Relaxed point defects in Zn2HfO4 (C2/m)

Each is one defect in a periodic cell, named by the atoms that it adds and removes. Nearby atoms may have rearranged, and its site needn't be the most stable one. Unless it was free, the lattice is the bulk crystal's, which may come from another functional.

One interstitial Al atom (AlHf9O36Zn18, charge +1), loosely relaxed in r2SCAN:
64
Lattice="0 9.7439 0 7.0493 4.8719 -5.0093 -9.5037 0 -4.9152" pbc="T T T"
O -3.27 6.5 -8.953
O -1.38 4.904 -8.19
O -1.383 8.102 -8.197
O -1.407 11.372 -8.141
Zn -4.834 9.748 -7.959
Zn 0.627 11.376 -7.955
Zn -4.815 3.24 -7.937
Zn -4.895 6.497 -7.907
Zn 0.68 4.919 -7.816
Zn 0.667 8.076 -7.83
Al -1.842 6.505 -7.543
Zn -1.548 9.741 -7.03
Zn -1.554 13.002 -7.028
O -5.095 4.855 -6.817
O -5.078 8.145 -6.815
O 0.462 9.753 -6.828
O -4.97 11.354 -6.811
O 0.45 12.988 -6.81
O 0.08 6.502 -6.728
O -2.918 6.519 -6.072
O 2.467 4.952 -5.89
O 2.484 8.03 -5.855
O -2.909 3.285 -5.702
O -8.333 4.883 -5.701
O -8.338 8.119 -5.698
O -2.893 9.718 -5.695
O 2.677 11.366 -5.749
Hf -4.156 4.796 -5.018
Hf -4.127 8.189 -5.022
Hf 1.57 9.765 -5.05
Hf -3.966 11.366 -5.028
Hf 1.579 12.964 -5.043
Hf -9.462 6.495 -4.942
Hf 1.382 6.49 -4.942
Zn -1.414 6.449 -4.813
O -5.124 6.501 -4.353
O 6.02 9.712 -4.354
O 0.427 11.366 -4.353
O -5.178 3.203 -4.308
O -5.156 9.777 -4.29
O 6.031 13.026 -4.342
O 0.559 8.267 -4.12
O 0.674 4.702 -4.006
O 2.731 3.173 -3.317
O 2.641 6.516 -3.321
O -2.998 8.118 -3.254
O 2.688 9.782 -3.308
O -2.921 1.625 -3.245
O -3.043 4.855 -3.238
Zn -0.904 1.626 -3.012
Zn -0.929 4.908 -2.935
Zn -0.926 8.085 -2.906
Zn 2.35 4.827 -2.3
Zn 2.399 8.154 -2.234
Zn -3.15 3.229 -2.107
Zn -3.101 6.485 -2.122
Zn -3.148 9.756 -2.118
Zn 2.507 11.36 -2.132
O -1.12 3.231 -1.815
O -1.121 9.768 -1.806
O -1.134 6.496 -1.69
O 1.13 1.625 -0.822
Hf 0.065 3.301 -0.155
Hf 0.061 9.698 -0.143

One interstitial Al atom (AlHf9O36Zn18, charge +2, atomic moments summing to 0.7 μB), loosely relaxed in r2SCAN:
64
Lattice="0 9.7439 0 7.0493 4.8719 -5.0093 -9.5037 0 -4.9152" pbc="T T T"
Hf -2.495 11.369 -9.879
O -3.434 6.495 -8.981
O -1.464 4.964 -8.125
O -1.465 8.031 -8.126
O -1.438 11.368 -8.1
Zn -4.954 3.24 -7.958
Zn -4.954 9.748 -7.96
Zn 0.612 11.366 -7.965
Zn 0.579 4.943 -7.895
Zn -5.009 6.494 -7.867
Zn 0.579 8.049 -7.892
Al -2.185 6.497 -7.623
Zn -1.545 9.727 -6.986
Zn -1.544 13.008 -6.987
O -5.078 4.843 -6.792
O -5.076 8.144 -6.793
O 0.477 9.718 -6.844
O -5.066 11.364 -6.815
O 0.478 13.016 -6.845
O 0.448 6.494 -6.679
O -2.85 6.498 -5.977
O -2.907 3.257 -5.673
O 2.752 4.837 -5.679
O 2.751 8.155 -5.675
O -2.91 9.736 -5.673
O 2.638 11.366 -5.705
O -8.423 1.625 -5.623
O -8.367 4.884 -5.566
O -8.365 8.111 -5.565
Zn -0.981 6.489 -5.115
Hf -4.098 4.81 -4.974
Hf 1.793 6.494 -5.03
Hf -4.097 8.178 -4.973
Hf 1.516 9.757 -5.034
Hf -4.01 11.37 -5.033
Hf 1.515 12.975 -5.036
O 0.43 4.924 -4.372
O -5.126 6.493 -4.351
O 0.424 8.061 -4.38
O 5.918 9.708 -4.354
O 0.373 11.365 -4.391
O 5.919 13.027 -4.35
O -5.176 3.23 -4.292
O -5.174 9.758 -4.292
O -2.975 1.623 -3.208
O 2.507 3.245 -3.209
O -2.973 4.903 -3.232
O -2.972 8.09 -3.234
O 2.506 9.745 -3.209
Zn -0.956 1.624 -3.054
O 2.532 6.496 -3.149
Zn -0.914 4.92 -2.963
Zn -0.914 8.067 -2.967
Zn -3.1 3.278 -2.139
Zn 2.395 4.837 -2.059
Zn 2.399 8.153 -2.056
Zn -3.096 9.713 -2.138
Zn 2.404 11.367 -2.076
Zn -3.087 6.496 -2.048
O -1.047 3.24 -1.874
O -1.043 9.746 -1.876
O -1.066 6.495 -1.745
Hf 0.001 3.312 -0.144
Hf 0.001 9.678 -0.144

One interstitial P atom (Hf9O36PZn18, charge -3), loosely relaxed in r2SCAN:
64
Lattice="0 9.7439 0 7.0493 4.8719 -5.0093 -9.5037 0 -4.9152" pbc="T T T"
O -1.366 11.364 -8.104
O -1.697 4.751 -7.964
Zn 0.454 4.939 -7.992
Zn 0.477 8.055 -7.968
O -1.763 8.236 -7.957
Zn -4.763 3.248 -7.905
Zn -4.793 6.493 -7.879
Zn -4.762 9.738 -7.912
Zn 0.663 11.362 -7.898
Zn -1.646 6.497 -7.085
Zn -1.601 9.821 -6.891
Zn -1.586 12.907 -6.888
O -4.957 8.137 -6.75
O 0.464 9.699 -6.789
O -4.656 11.36 -6.845
O 0.475 13.02 -6.788
O -4.96 4.851 -6.741
O 0.345 6.488 -6.596
O 2.627 4.875 -5.683
O 2.619 8.116 -5.69
O 2.647 11.367 -5.699
O -8.301 4.884 -5.642
O -2.789 6.497 -5.561
O -8.29 8.121 -5.633
O -2.852 3.208 -5.496
O -2.844 9.79 -5.476
Hf 1.545 6.491 -4.98
Hf 1.518 9.751 -4.991
Hf 1.514 12.984 -4.993
Hf -3.895 4.885 -4.912
Hf -9.454 6.498 -4.905
Hf -3.901 8.111 -4.918
Hf -4.173 1.622 -4.847
P -7.079 1.673 -4.703
O 5.972 9.773 -4.426
O 0.36 11.364 -4.371
O 5.988 12.972 -4.406
O -5.112 6.493 -4.285
O 6.005 6.487 -4.335
O 0.479 4.839 -4.199
O 0.481 8.144 -4.203
O -4.908 9.575 -3.974
O -4.86 3.416 -3.93
O 2.694 3.221 -3.255
O 2.686 9.773 -3.25
O 2.667 6.496 -3.184
O -2.926 1.617 -3.135
O -2.851 4.99 -3.142
O -2.87 8.016 -3.141
Zn -0.862 4.862 -2.877
Zn -0.873 8.135 -2.895
Zn -0.941 1.622 -2.834
Zn -3.182 3.303 -2.125
Zn 2.518 4.831 -2.084
Zn 2.518 8.156 -2.088
Zn -3.166 9.69 -2.103
Zn 2.46 11.372 -2.055
Zn -2.966 6.499 -1.912
O -0.943 6.505 -1.797
O -1.226 3.385 -1.699
O -1.22 9.593 -1.692
O 0.498 1.615 -1.523
Hf 0.111 3.201 -0.086
Hf 0.119 9.801 -0.088

One interstitial P atom (Hf9O36PZn18, charge -1), loosely relaxed in r2SCAN:
64
Lattice="0 9.7439 0 7.0493 4.8719 -5.0093 -9.5037 0 -4.9152" pbc="T T T"
Hf -2.423 14.588 -9.865
Zn 0.473 7.905 -8.187
O -1.645 8.122 -8.095
O -1.432 11.349 -8.101
Zn 0.473 4.899 -7.991
Zn -4.781 3.372 -7.896
O -1.812 4.832 -7.909
Zn 0.621 11.326 -7.917
Zn -4.981 6.474 -7.818
Zn -4.781 9.705 -7.786
Zn -1.5 9.711 -6.951
Zn -1.591 6.515 -6.932
O 0.51 9.634 -6.885
O -4.546 11.432 -6.897
Zn -1.545 12.922 -6.919
O 0.498 13.019 -6.843
O -5.051 4.861 -6.655
O 0.409 6.461 -6.708
O -5.004 8.127 -6.683
O 2.667 8.062 -5.686
O 2.645 11.368 -5.716
O -8.453 4.82 -5.552
O 2.677 4.886 -5.647
O -8.378 8.072 -5.584
O -2.724 3.316 -5.463
O -2.802 6.557 -5.494
O -2.752 9.729 -5.538
Hf 1.55 9.709 -5.076
P -7.091 1.282 -4.994
Hf 1.527 6.488 -4.976
Hf 1.548 12.99 -5.025
Hf -3.876 1.663 -4.929
Hf -3.918 4.919 -4.882
Hf -3.933 8.156 -4.851
Hf 6.732 8.178 -4.948
O 5.862 12.993 -4.469
O 5.72 6.473 -4.361
O 5.746 9.86 -4.438
O 0.433 11.35 -4.357
O 0.435 4.821 -4.29
O 0.432 8.143 -4.307
O -5.091 6.532 -4.235
O -4.975 9.805 -4.182
O -4.873 3.307 -4.063
O 2.676 9.707 -3.309
O 2.649 3.247 -3.224
O -2.836 1.591 -3.138
O -2.895 4.954 -3.085
O 2.505 6.485 -3.099
O -2.905 8.156 -3.057
Zn -0.831 1.644 -2.942
Zn -0.885 4.873 -2.942
Zn -0.861 8.162 -2.93
Zn 2.797 11.339 -2.234
Zn -3.172 3.252 -2.14
Zn 2.381 4.809 -1.992
Zn 2.44 8.199 -2.032
Zn -2.977 6.535 -1.934
O -0.955 6.515 -1.851
Zn -2.99 9.786 -1.929
O -1.093 3.26 -1.834
O -0.947 9.771 -1.8
O 0.862 1.808 -0.616
Hf 0.007 6.499 -0.01

One interstitial P atom (Hf9O36PZn18, charge +1), loosely relaxed in r2SCAN:
64
Lattice="0 9.7439 0 7.0493 4.8719 -5.0093 -9.5037 0 -4.9152" pbc="T T T"
O -1.32 8.274 -8.424
O -1.383 4.879 -8.161
Zn 0.523 11.099 -8.188
O -1.552 11.327 -8.129
Zn 0.663 4.817 -7.953
Zn -4.991 3.264 -7.832
Zn -4.998 9.769 -7.805
Zn -4.954 6.494 -7.74
Zn 1.222 8.152 -7.478
Zn -1.44 6.527 -7.076
Zn -1.45 12.96 -7.024
Zn -1.474 9.731 -6.949
O 0.553 12.869 -6.919
O 0.504 6.474 -6.803
O -5.112 4.855 -6.673
O -5.111 8.136 -6.695
O -5.063 11.399 -6.691
O 0.462 9.728 -6.646
O -2.823 6.551 -5.788
O 2.626 8.111 -5.78
O -2.792 3.258 -5.691
O 2.66 4.858 -5.674
O -2.819 9.727 -5.659
O -8.476 4.907 -5.552
O 2.711 11.311 -5.611
O -8.478 8.049 -5.526
Hf 6.698 7.999 -5.061
Hf 1.529 12.936 -5.092
Hf -3.866 4.894 -5.004
Hf 1.533 6.451 -4.96
Hf -3.892 11.368 -4.964
Hf 7.006 14.561 -4.998
Hf -3.964 8.138 -4.941
Hf 1.545 9.761 -4.866
Hf 6.813 11.398 -4.926
P -7.236 4.118 -4.604
O 0.403 4.835 -4.374
O 5.774 6.438 -4.276
O 0.438 8.076 -4.28
O 5.744 9.683 -4.348
O -5.052 9.773 -4.275
O 0.392 11.368 -4.348
O 5.774 13.015 -4.318
O -4.955 6.498 -4.246
O -4.84 3.243 -4.088
O -2.869 1.571 -3.155
O 2.502 3.21 -3.218
O -2.871 4.909 -3.189
O -2.91 8.105 -3.152
O 2.514 6.508 -3.145
Zn -0.864 1.548 -2.956
Zn -0.893 4.903 -3.017
O 2.477 9.778 -3.035
Zn -0.895 8.082 -2.938
Zn 2.321 4.83 -2.19
Zn -3.062 3.246 -2.133
Zn -3.123 6.489 -2.049
Zn 2.356 8.116 -1.96
Zn -3.064 9.717 -2.01
O -1.045 3.251 -1.903
Zn 2.408 11.487 -1.853
O -1.037 6.453 -1.806
O -1.045 9.695 -1.807
O 0.889 1.593 -0.725

One interstitial P atom (Hf9O36PZn18, charge +3), loosely relaxed in r2SCAN:
64
Lattice="0 9.7439 0 7.0493 4.8719 -5.0093 -9.5037 0 -4.9152" pbc="T T T"
O -3.275 6.494 -9.028
O -1.29 5.146 -8.404
O -1.295 7.84 -8.397
O -1.473 11.366 -8.125
Zn -4.864 3.271 -7.979
Zn -4.867 9.719 -7.982
Zn 0.574 11.362 -7.961
Zn 0.725 4.915 -7.875
P -2.01 6.49 -7.873
Zn 0.721 8.071 -7.878
Zn -4.842 6.495 -7.818
Zn -1.546 9.784 -6.941
O -4.991 11.366 -6.891
Zn -1.544 12.95 -6.944
O -4.932 4.853 -6.792
O -4.93 8.136 -6.793
O 0.415 9.696 -6.839
O 0.418 13.032 -6.841
O 0.579 6.493 -6.732
O -8.34 4.928 -5.674
O -8.339 8.066 -5.675
O 2.523 11.364 -5.682
O -2.857 3.289 -5.63
O 2.659 4.837 -5.621
O 2.659 8.152 -5.617
O -2.859 9.707 -5.624
Zn -0.964 6.504 -5.506
O -2.788 6.498 -5.142
Hf 1.456 3.24 -4.994
Hf 1.455 9.746 -4.995
Hf -4.024 11.371 -5.043
Hf 7.014 11.368 -5.024
Hf -4.045 4.87 -4.889
Hf 1.746 6.492 -4.928
Hf -4.049 8.12 -4.888
O 0.249 5 -4.423
O -5.26 6.493 -4.387
O 0.243 7.98 -4.425
O 5.994 9.658 -4.402
O 0.317 11.364 -4.376
O 5.998 13.078 -4.398
O -5.157 3.218 -4.332
O -5.155 9.778 -4.333
O -3.05 1.626 -3.181
O 2.545 3.295 -3.238
O 2.542 9.696 -3.236
Zn -1.062 1.625 -3.118
O -3.074 4.85 -3.057
O 2.664 6.495 -3.147
O -3.079 8.143 -3.055
Zn -1.034 4.912 -2.992
Zn -1.039 8.078 -2.992
Zn 2.489 11.368 -2.173
Zn -3.168 3.218 -2.046
Zn 2.559 4.859 -2.026
Zn -3.152 6.495 -1.971
Zn 2.56 8.13 -2.025
Zn -3.166 9.776 -2.047
O -1.105 3.229 -1.931
O -1.102 9.761 -1.934
O -1.11 6.495 -1.795
O 1.048 1.624 -0.943
Hf 0.072 3.336 -0.34
Hf 0.07 9.654 -0.343

One interstitial P atom (Hf9O36PZn18, charge +5), loosely relaxed in r2SCAN:
64
Lattice="0 9.7439 0 7.0493 4.8719 -5.0093 -9.5037 0 -4.9152" pbc="T T T"
O -0.971 4.866 -8.387
Zn 0.335 8.275 -8.294
Zn 0.335 11.224 -8.287
O -1.569 8.024 -8.027
O -1.571 11.469 -8.024
Zn -4.824 3.223 -7.805
P 0.414 4.865 -7.807
Zn -4.827 6.515 -7.806
Zn -2.187 9.747 -7.299
O 0.42 9.746 -7.008
O 0.552 6.156 -6.935
O 0.553 13.316 -6.937
O -5.06 4.87 -6.788
O -5.153 8.174 -6.821
O -5.155 11.309 -6.821
Zn -1.216 7.145 -6.254
Zn -1.216 12.339 -6.246
O -2.926 3.195 -5.653
O -2.923 6.551 -5.652
O 2.493 8.127 -5.694
O 2.499 11.357 -5.691
O -8.369 1.73 -5.599
O 2.77 4.868 -5.649
O -8.367 8.014 -5.604
O -3.114 9.743 -5.596
O -8.452 4.873 -5.521
Zn 4.652 4.871 -5.323
Hf 1.316 9.744 -5.233
Hf 6.932 8.096 -5.056
Hf 6.936 11.39 -5.058
Hf -4.11 1.723 -5.043
Hf -4.006 4.876 -4.978
Hf -4.114 8.019 -5.043
Hf -9.224 9.74 -5.03
Hf 1.53 3.248 -4.898
Hf 1.526 6.487 -4.903
O 0.007 7.93 -4.693
O 0.004 11.551 -4.692
O 5.803 6.31 -4.46
O 5.805 13.178 -4.458
O -5.238 3.285 -4.392
O 0.346 4.865 -4.375
O -5.243 6.452 -4.393
O 5.904 9.744 -4.204
O -5.463 9.734 -3.846
O 2.249 9.744 -3.29
O -3.099 1.661 -3.208
O 2.502 3.28 -3.187
O -3.009 4.871 -3.182
O 2.503 6.462 -3.19
O -3.097 8.081 -3.208
Zn 4.307 9.743 -3.162
Zn -1.062 1.612 -3.014
Zn -0.969 4.871 -2.966
Zn -1.063 8.128 -3.016
Zn -3.701 9.743 -2.531
Zn 2.343 8.114 -2.14
Zn 2.344 11.372 -2.135
Zn -3.201 3.274 -2.037
Zn -3.198 6.467 -2.036
Zn 2.423 4.87 -1.942
O -0.953 9.743 -1.857
O -1.136 3.229 -1.817
O -1.135 6.512 -1.817

One interstitial P atom (Hf9O36PZn18, charge -2, atomic moments summing to 0.7 μB), loosely relaxed in r2SCAN:
64
Lattice="0 9.7439 0 7.0493 4.8719 -5.0093 -9.5037 0 -4.9152" pbc="T T T"
O -1.402 11.368 -8.098
Zn 0.439 4.911 -7.996
Zn 0.444 8.087 -7.984
Zn -4.746 3.273 -7.906
O -1.682 4.761 -7.94
Zn -4.811 6.494 -7.887
O -1.702 8.23 -7.937
Zn -4.747 9.71 -7.914
Zn 0.635 11.367 -7.901
Zn -1.654 6.496 -7.028
Zn -1.589 9.828 -6.872
O -4.638 11.359 -6.869
Zn -1.581 12.906 -6.871
O 0.467 9.72 -6.787
O 0.474 13.013 -6.789
O -4.955 4.86 -6.739
O 0.382 6.494 -6.696
O -4.951 8.128 -6.744
O 2.62 4.883 -5.677
O 2.618 8.111 -5.684
O 2.637 11.368 -5.68
O -8.296 4.89 -5.628
O -8.29 8.111 -5.623
O -2.835 3.228 -5.473
O -2.806 6.496 -5.52
O -2.826 9.768 -5.458
Hf -9.413 3.237 -4.96
Hf 1.522 6.496 -4.992
Hf 1.519 9.744 -4.994
Hf -9.408 9.759 -4.959
Hf 1.517 12.99 -4.994
Hf -4.08 1.622 -4.871
Hf -3.931 4.88 -4.891
Hf -9.452 6.499 -4.922
Hf -3.931 8.112 -4.893
P -7.165 1.649 -4.818
O 5.968 9.759 -4.439
O 5.973 12.979 -4.43
O -5.131 6.495 -4.277
O 6.012 6.492 -4.325
O 0.384 11.366 -4.319
O 0.443 4.851 -4.236
O 0.444 8.137 -4.236
O -4.956 3.349 -4.019
O -4.976 9.64 -4.047
O 2.705 3.248 -3.262
O 2.7 9.747 -3.26
O 2.65 6.497 -3.199
O -2.915 1.618 -3.129
O -2.91 4.946 -3.104
O -2.919 8.05 -3.102
Zn -0.896 4.862 -2.903
Zn -0.901 8.132 -2.911
Zn -0.878 1.622 -2.814
Zn -3.147 3.264 -2.074
Zn 2.515 4.844 -2.081
Zn 2.517 8.148 -2.08
Zn -3.137 9.724 -2.055
Zn 2.592 11.37 -2.14
Zn -2.995 6.496 -1.912
O -0.967 6.499 -1.807
O -1.162 3.336 -1.74
O -1.16 9.649 -1.736
O 0.622 1.62 -1.382

One interstitial P atom (Hf9O36PZn18, atomic moments summing to 0.6 μB), loosely relaxed in r2SCAN:
64
Lattice="0 9.7439 0 7.0493 4.8719 -5.0093 -9.5037 0 -4.9152" pbc="T T T"
O -1.706 4.861 -8.051
O -1.576 8.112 -8.1
O -1.413 11.37 -8.125
Zn 0.57 4.96 -7.994
Zn 0.567 8.004 -8.035
Zn 0.639 11.367 -7.931
Zn -4.822 3.318 -7.818
Zn -5.023 6.509 -7.779
Zn -4.818 9.687 -7.823
Zn -1.484 9.736 -6.988
Zn -1.502 12.985 -6.975
Zn -1.569 6.489 -6.945
O 0.542 9.678 -6.885
O -4.559 11.377 -6.877
O 0.53 13.055 -6.873
O -5.048 4.866 -6.671
O 0.429 6.494 -6.7
O -5.052 8.145 -6.663
O 2.68 8.079 -5.653
O 2.664 11.376 -5.693
O 2.682 4.91 -5.641
O -2.697 3.327 -5.518
O -8.424 4.805 -5.532
O -2.821 6.51 -5.541
O -8.447 8.199 -5.528
O -2.696 9.689 -5.546
O -8.641 1.607 -5.411
Hf 1.554 9.729 -5.057
P -7.058 1.452 -4.985
Hf -3.77 11.381 -4.961
Hf 1.553 13.005 -5.04
Hf 6.754 4.809 -4.914
Hf -3.928 4.883 -4.879
Hf 1.527 6.5 -4.948
Hf -3.921 8.131 -4.881
Hf 6.801 8.177 -4.934
O 5.652 6.51 -4.355
O 5.794 9.82 -4.423
O 0.426 11.364 -4.377
O 5.756 12.889 -4.442
O 0.427 4.832 -4.308
O -5.078 6.508 -4.252
O 0.423 8.163 -4.312
O -4.947 3.215 -4.205
O -4.917 9.805 -4.189
O 2.642 9.715 -3.262
O 2.625 3.262 -3.226
O -2.825 1.635 -3.13
O -2.92 4.896 -3.07
O 2.46 6.508 -3.054
O -2.916 8.115 -3.073
Zn -0.823 1.625 -2.96
Zn -0.895 4.853 -2.967
Zn -0.889 8.149 -2.959
Zn 2.769 11.357 -2.251
Zn -3.077 3.231 -2.021
Zn 2.385 4.811 -2
Zn 2.38 8.208 -1.983
Zn -3.085 9.778 -2.022
Zn -2.976 6.508 -1.931
O -0.939 6.496 -1.86
O -1.007 3.238 -1.824
O -1.027 9.761 -1.819
Hf 0.028 6.496 -0.028

One interstitial P atom (Hf9O36PZn18, charge +2, atomic moments summing to 0.6 μB), loosely relaxed in r2SCAN:
64
Lattice="0 9.7439 0 7.0493 4.8719 -5.0093 -9.5037 0 -4.9152" pbc="T T T"
Hf -2.466 11.359 -9.913
O -1.341 5.09 -8.427
O -1.461 8.1 -8.137
O -1.381 11.416 -8.147
Zn 0.612 8.067 -8.003
Zn 0.661 11.372 -7.947
Zn -4.965 6.535 -7.791
Zn -4.973 9.758 -7.811
Zn -4.93 3.247 -7.711
Zn 1.25 4.901 -7.45
Zn -1.487 9.763 -7.02
Zn -1.44 13.001 -6.985
Zn -1.45 6.561 -6.876
O 0.53 9.717 -6.855
O 0.491 12.998 -6.777
O -5.083 4.903 -6.691
O 0.494 6.522 -6.7
O -5.095 8.155 -6.673
O -5.143 11.349 -6.657
O -2.854 3.297 -5.759
O 2.625 4.887 -5.784
O -2.833 6.482 -5.651
O -2.828 9.76 -5.696
O 2.679 11.383 -5.65
O -8.415 1.585 -5.552
O 2.705 8.103 -5.611
O -8.446 4.841 -5.512
Hf 6.622 14.516 -5.058
Hf -3.913 8.12 -4.953
Hf 1.549 9.732 -5.047
Hf -3.899 11.388 -4.979
Hf 1.547 3.231 -4.94
Hf -3.969 4.892 -4.917
Hf 1.552 6.534 -4.872
Hf 6.852 8.203 -4.915
P -7.323 0.927 -4.484
O 0.43 4.865 -4.303
O -5.059 6.521 -4.265
O 5.774 6.492 -4.34
O 0.398 8.137 -4.349
O 5.821 9.789 -4.283
O 0.428 11.366 -4.326
O 5.761 12.932 -4.282
O -5.019 3.25 -4.248
O -4.861 9.735 -4.082
O -2.883 1.686 -3.176
O -2.876 8.074 -3.151
O 2.504 9.71 -3.178
O 2.529 3.309 -3.136
O -2.901 4.863 -3.136
O 2.495 6.525 -3.059
Zn -0.908 1.684 -3.014
Zn -0.882 8.061 -2.982
Zn -0.881 4.855 -2.936
Zn 2.338 11.369 -2.229
Zn -3.069 9.753 -2.142
Zn -3.084 3.258 -2.009
Zn -3.046 6.479 -1.992
Zn 2.395 4.894 -1.937
Zn 2.373 8.174 -1.918
O -1.059 9.764 -1.902
O -0.993 3.226 -1.784
O -1.009 6.477 -1.8
O 0.937 8.189 -0.669

One interstitial P atom (Hf9O36PZn18, charge +4, atomic moments summing to 0.7 μB), loosely relaxed in r2SCAN:
64
Lattice="0 9.7439 0 7.0493 4.8719 -5.0093 -9.5037 0 -4.9152" pbc="T T T"
Hf -2.467 11.36 -9.912
P -0.736 6.488 -8.555
O -1.517 5.155 -8.228
O -1.529 7.813 -8.222
O -1.429 11.362 -8.131
Zn 0.584 11.361 -8.036
Zn -4.992 3.229 -7.868
Zn -4.99 9.749 -7.866
Zn -4.768 6.488 -7.805
Zn 1.266 4.759 -7.608
Zn 1.266 8.217 -7.621
O 0.277 6.487 -7.136
Zn -1.492 9.689 -7.029
Zn -1.489 13.037 -7.031
O -5.032 4.858 -6.761
O -5.034 8.119 -6.762
O 0.465 9.739 -6.813
O -5.14 11.36 -6.758
O 0.466 12.975 -6.811
O 2.578 4.88 -5.832
O 2.57 8.091 -5.834
O -2.834 3.265 -5.724
O -2.834 9.712 -5.72
O -2.78 6.494 -5.576
O 2.632 11.363 -5.636
O -8.46 4.826 -5.539
Zn -0.945 6.538 -5.523
O -8.464 8.151 -5.546
O -8.317 1.62 -5.303
Hf 6.786 8.184 -5.095
Hf -3.934 11.359 -5.055
Hf 6.786 14.537 -5.094
Hf -3.949 4.864 -4.971
Hf -3.961 8.113 -4.966
Hf 1.498 9.788 -4.981
Hf 1.485 12.94 -4.974
Hf 1.818 6.48 -4.786
O 5.683 6.486 -4.55
O 0.293 5.059 -4.527
O 0.285 7.905 -4.53
O 0.336 11.357 -4.435
O -5.033 3.234 -4.302
O -5.107 6.485 -4.327
O -5.036 9.747 -4.294
O 5.808 9.743 -4.34
O 5.809 12.977 -4.341
O -2.968 1.617 -3.185
Zn -0.993 1.616 -3.129
O 2.401 3.281 -3.138
O -2.924 4.874 -3.145
O -2.922 8.1 -3.146
O 2.397 9.7 -3.14
Zn -0.872 4.912 -2.975
O 2.583 6.49 -3.039
Zn -0.867 8.064 -2.966
Zn -2.999 3.242 -2.081
Zn -3 9.731 -2.087
O -0.96 3.22 -1.958
Zn -3.079 6.488 -2.01
O -0.958 9.757 -1.959
Zn 2.359 11.364 -1.988
Zn 2.482 4.834 -1.841
O -1.019 6.486 -1.817
Zn 2.48 8.144 -1.845

One interstitial Cl atom (ClHf9O36Zn18, charge -1), loosely relaxed in r2SCAN:
64
Lattice="0 9.7439 0 7.0493 4.8719 -5.0093 -9.5037 0 -4.9152" pbc="T T T"
Hf -2.476 11.365 -9.9
O -1.431 4.858 -8.166
O -1.446 8.145 -8.156
O -1.396 11.367 -8.127
Zn 0.596 4.873 -7.932
Zn 0.599 8.128 -7.92
Zn 0.633 11.368 -7.922
Zn -4.891 3.206 -7.82
Zn -4.895 9.758 -7.84
Zn -4.914 6.487 -7.74
Zn -1.561 6.499 -7.062
Zn -1.595 9.757 -6.992
Zn -1.591 12.985 -7.002
O -4.36 11.346 -6.918
O 0.467 6.495 -6.751
O 0.46 9.764 -6.755
O 0.462 12.975 -6.761
O -5.049 4.817 -6.66
O -5.05 8.157 -6.673
O 2.658 4.868 -5.677
O -2.822 6.503 -5.657
O 2.659 8.125 -5.673
O -8.409 4.836 -5.577
O -8.404 8.154 -5.564
O 2.659 11.366 -5.641
O -2.77 3.305 -5.531
O -2.758 9.693 -5.511
Cl -6.5 1.726 -5.098
Hf 6.899 4.848 -5.029
Hf 1.562 6.494 -4.983
Hf 6.904 8.132 -5.031
Hf 1.534 9.724 -5.006
Hf 1.533 13.006 -5.009
Hf -3.9 4.898 -4.89
Hf -3.912 8.105 -4.899
Hf -3.947 11.369 -4.939
O 5.843 9.755 -4.39
O 5.847 12.967 -4.371
O 0.445 4.864 -4.28
O -5.108 6.495 -4.27
O 0.44 8.118 -4.282
O 5.886 6.488 -4.197
O 0.482 11.367 -4.169
O -4.859 9.637 -3.959
O -4.795 3.374 -3.873
O -2.843 1.612 -3.176
O 2.618 3.255 -3.191
O 2.61 9.727 -3.181
O -2.848 5.015 -3.136
O 2.565 6.491 -3.132
O -2.886 7.997 -3.128
Zn -0.899 8.105 -2.953
Zn -0.875 4.886 -2.932
Zn -0.896 1.622 -2.794
Zn 2.035 11.363 -2.321
Zn -3.216 3.291 -2.192
Zn -3.196 9.705 -2.165
Zn 2.43 4.847 -2.001
Zn 2.425 8.128 -1.995
Zn -2.982 6.497 -1.883
O -1.198 3.344 -1.783
O -0.944 6.503 -1.796
O -1.191 9.634 -1.783
O 0.578 1.612 -1.062

One interstitial Cl atom (ClHf9O36Zn18, charge +1), relaxed in r2SCAN:
64
Lattice="0 9.7439 0 7.0493 4.8719 -5.0093 -9.5037 0 -4.9152" pbc="T T T"
O -1.41 8.104 -8.15
O -1.441 11.35 -8.12
O -1.546 4.852 -8.046
Zn 0.635 8.102 -7.956
Zn 0.591 11.351 -7.981
Zn -4.916 9.806 -7.853
Zn -4.91 3.251 -7.84
Zn -4.897 6.535 -7.848
Zn 0.662 4.862 -7.693
Zn -1.546 6.5 -6.987
Zn -1.545 9.721 -6.986
Zn -1.577 12.956 -6.991
O 0.503 9.746 -6.812
O -4.579 11.398 -6.84
O 0.481 12.933 -6.768
O -4.985 4.894 -6.724
O 0.483 6.533 -6.741
O -5.005 8.169 -6.708
O -8.407 1.605 -5.687
O 2.632 4.902 -5.662
O -8.386 4.865 -5.566
O -2.808 6.541 -5.575
O -8.421 8.115 -5.575
O 2.674 8.105 -5.64
O 2.667 11.385 -5.626
O -2.709 3.34 -5.483
O -2.742 9.732 -5.509
Hf 1.562 9.713 -5.054
Cl -6.734 0.885 -5.02
Hf -3.827 1.718 -4.99
Hf 1.555 3.285 -5.008
Hf 6.956 8.174 -4.978
Hf 6.932 4.797 -4.935
Hf -3.96 4.911 -4.901
Hf 1.516 6.521 -4.909
Hf -3.901 8.115 -4.945
O 5.861 9.735 -4.372
O 5.834 12.964 -4.384
O -5.034 3.277 -4.251
O 0.4 4.867 -4.311
O -5.096 6.533 -4.271
O 5.893 6.504 -4.337
O 0.403 8.156 -4.3
O -5.103 9.826 -4.218
O 0.507 11.367 -4.16
O 2.6 3.314 -3.178
O 2.602 9.714 -3.211
O -2.938 1.631 -3.1
O -2.951 4.906 -3.083
O 2.568 6.514 -3.12
O -2.985 8.156 -3.091
Zn -0.963 1.615 -2.955
Zn -0.92 4.872 -2.954
Zn -0.915 8.147 -2.94
Zn 1.95 11.383 -2.525
Zn -3.071 3.263 -2.001
Zn 2.477 4.893 -1.965
Zn -3.058 6.527 -1.968
Zn 2.449 8.153 -1.982
Zn -3.059 9.771 -1.961
O -1.005 3.24 -1.818
O -1.022 6.506 -1.834
O -1.036 9.753 -1.787
Hf -0.021 6.488 -0.018
